Relaxed crystal structures

ZnBe2S3 (I4/mmm), relaxed in r2SCAN+rVV10:
{"group": "I4/mmm", "cell": {"a": 3.481, "c": 34.298}, "sites": [["Zn", "4e", 0, 0, 0.2198], ["Be", "8g", 0, 0.5, 0.0907], ["S", "4e", 0, 0, 0.1257], ["S", "4e", 0, 0, 0.2904], ["S", "4e", 0, 0, 0.4446]]}

ZnBe2S3 (I-4m2), relaxed in r2SCAN+rVV10:
{"group": "I-4m2", "cell": {"a": 3.54, "c": 198.396}, "sites": [["Zn", "2a", 0, 0, 0], ["Zn", "4e", 0.5, 0.5, 0.0146], ["Zn", "4e", 0, 0, 0.0292], ["Zn", "4e", 0.5, 0.5, 0.0438], ["Zn", "4e", 0, 0, 0.0584], ["Zn", "4e", 0.5, 0.5, 0.073], ["Zn", "4e", 0, 0, 0.0875], ["Be", "4e", 0.5, 0.5, 0.1008], ["Be", "4e", 0, 0, 0.1127], ["Be", "4e", 0.5, 0.5, 0.1247], ["Be", "4e", 0, 0, 0.1366], ["Be", "4e", 0.5, 0.5, 0.1485], ["Be", "4e", 0, 0, 0.1605], ["Be", "4e", 0.5, 0.5, 0.1724], ["Be", "4e", 0, 0, 0.1843], ["Be", "4e", 0.5, 0.5, 0.1963], ["Be", "4e", 0, 0, 0.2082], ["Be", "4e", 0.5, 0.5, 0.2202], ["Be", "4e", 0, 0, 0.2321], ["Be", "4e", 0.5, 0.5, 0.244], ["S", "4f", 0, 0.5, 0.0073], ["S", "4f", 0.5, 0, 0.0219], ["S", "4f", 0, 0.5, 0.0365], ["S", "4f", 0.5, 0, 0.0511], ["S", "4f", 0, 0.5, 0.0657], ["S", "4f", 0.5, 0, 0.0802], ["S", "4f", 0, 0.5, 0.0949], ["S", "4f", 0.5, 0, 0.1068], ["S", "4f", 0, 0.5, 0.1187], ["S", "4f", 0.5, 0, 0.1306], ["S", "4f", 0, 0.5, 0.1426], ["S", "4f", 0.5, 0, 0.1545], ["S", "4f", 0, 0.5, 0.1664], ["S", "4f", 0.5, 0, 0.1784], ["S", "4f", 0, 0.5, 0.1903], ["S", "4f", 0.5, 0, 0.2023], ["S", "4f", 0, 0.5, 0.2142], ["S", "4f", 0.5, 0, 0.2261], ["S", "4f", 0, 0.5, 0.2381], ["S", "2d", 0, 0.5, 0.75]]}

ZnBe2S3 (P21), relaxed in r2SCAN+rVV10:
{"group": "P2_1", "cell": {"a": 16.281, "b": 5.841, "c": 6.122, "beta": 100.87}, "sites": [["Zn", "2a", 0.8303, 0.0008, -0.0009], ["Zn", "2a", 0.9433, 0.0002, 0.5588], ["Zn", "2a", 0.3902, 0, 0.7811], ["Be", "2a", 0.0601, -0.0006, 0.1085], ["Be", "2a", 0.1715, -0.0004, 0.6625], ["Be", "2a", 0.2798, -0.0034, 0.2272], ["Be", "2a", 0.4991, -0.003, 0.3356], ["Be", "2a", 0.61, -0.0029, 0.8786], ["Be", "2a", 0.7162, -0.0032, 0.4437], ["S", "2a", 0.8294, 0.3963, 0.0043], ["S", "2a", 0.9358, 0.3937, 0.5614], ["S", "2a", 0.0474, 0.357, 0.0871], ["S", "2a", 0.1779, 0.3589, 0.6547], ["S", "2a", 0.2865, 0.3615, 0.2383], ["S", "2a", 0.3924, 0.3972, 0.7879], ["S", "2a", 0.4934, 0.362, 0.341], ["S", "2a", 0.6106, 0.3621, 0.8642], ["S", "2a", 0.7265, 0.3602, 0.4568]]}

ZnBe2S3 (C2), relaxed in r2SCAN+rVV10:
{"group": "C2", "cell": {"a": 11.187, "b": 5.036, "c": 10.657, "beta": 108}, "sites": [["Zn", "2a", 0, 0, 0], ["Zn", "4c", 0.3348, -0.0016, 0.4435], ["Be", "4c", 0.8318, 0.499, 0.1102], ["Be", "4c", 0.1651, 0.5, 0.2181], ["Be", "4c", -0.0048, -0.0031, 0.3263], ["S", "4c", 0.1759, 0.7329, 0.0578], ["S", "4c", -0.001, 0.2689, 0.1748], ["S", "4c", 0.8297, 0.7631, 0.2653], ["S", "4c", 0.1542, 0.7488, 0.3723], ["S", "2b", 0, 0.2031, 0.5]]}

ZnBe2S3 (P61), relaxed in r2SCAN+rVV10:
{"group": "P6_1", "cell": {"a": 6.145, "c": 17.496}, "sites": [["Zn", "6a", 0.3358, 0.0016, 0], ["Be", "6a", -0.0082, 0.3306, 0.0032], ["Be", "6a", 0.6659, 0.673, 0.0002], ["S", "6a", 0.3318, -0.0257, 0.1307], ["S", "6a", -0.0288, 0.3282, 0.1262], ["S", "6a", 0.6858, 0.6902, 0.1219]]}

ZnBe2S3 (Cc), relaxed in r2SCAN+rVV10:
{"group": "Cc", "cell": {"a": 10.663, "b": 6.142, "c": 11.621, "beta": 89.97}, "sites": [["Zn", "4a", 0, 0.1653, 0], ["Zn", "4a", 0.1731, -0.0023, 0.2509], ["Be", "4a", 0.3409, 0.168, 0.0009], ["Be", "4a", 0.6695, 0.1577, 0.0006], ["Be", "4a", 0.5027, -0.0025, 0.2508], ["Be", "4a", 0.8324, -0.0004, 0.2508], ["S", "4a", -0.0096, 0.1742, 0.1973], ["S", "4a", 0.3497, 0.1789, 0.1849], ["S", "4a", 0.668, 0.1411, 0.1841], ["S", "4a", 0.1828, 0.0131, 0.4495], ["S", "4a", 0.5037, -0.0183, 0.4329], ["S", "4a", 0.8241, 0.0131, 0.4327]]}

ZnBe2S3 (P42/mnm), relaxed in r2SCAN+rVV10:
{"group": "P4_2/mnm", "cell": {"a": 6.089, "c": 10.741}, "sites": [["Zn", "4f", 0.176, 0.176, 0], ["Be", "8j", 0.1667, 0.1667, 0.3314], ["S", "4g", 0.2105, -0.2105, 0], ["S", "8j", 0.1824, -0.1824, 0.3206]]}

ZnBe2S3 (I-4), relaxed in r2SCAN+rVV10:
{"group": "I-4", "cell": {"a": 5.04, "c": 30.002}, "sites": [["Zn", "2a", 0, 0, 0], ["Zn", "4f", 0, 0.5, 0.0857], ["Zn", "2d", 0, 0.5, 0.75], ["Be", "2b", 0, 0, 0.5], ["Be", "4f", 0.5, 0, 0.0859], ["Be", "4e", 0, 0, 0.1683], ["Be", "4e", 0.5, 0.5, 0.1676], ["Be", "2c", 0, 0.5, 0.25], ["S", "8g", 0.2829, 0.2484, 0.0429], ["S", "8g", 0.264, 0.7689, 0.1291], ["S", "8g", 0.2341, 0.2673, 0.2068]]}
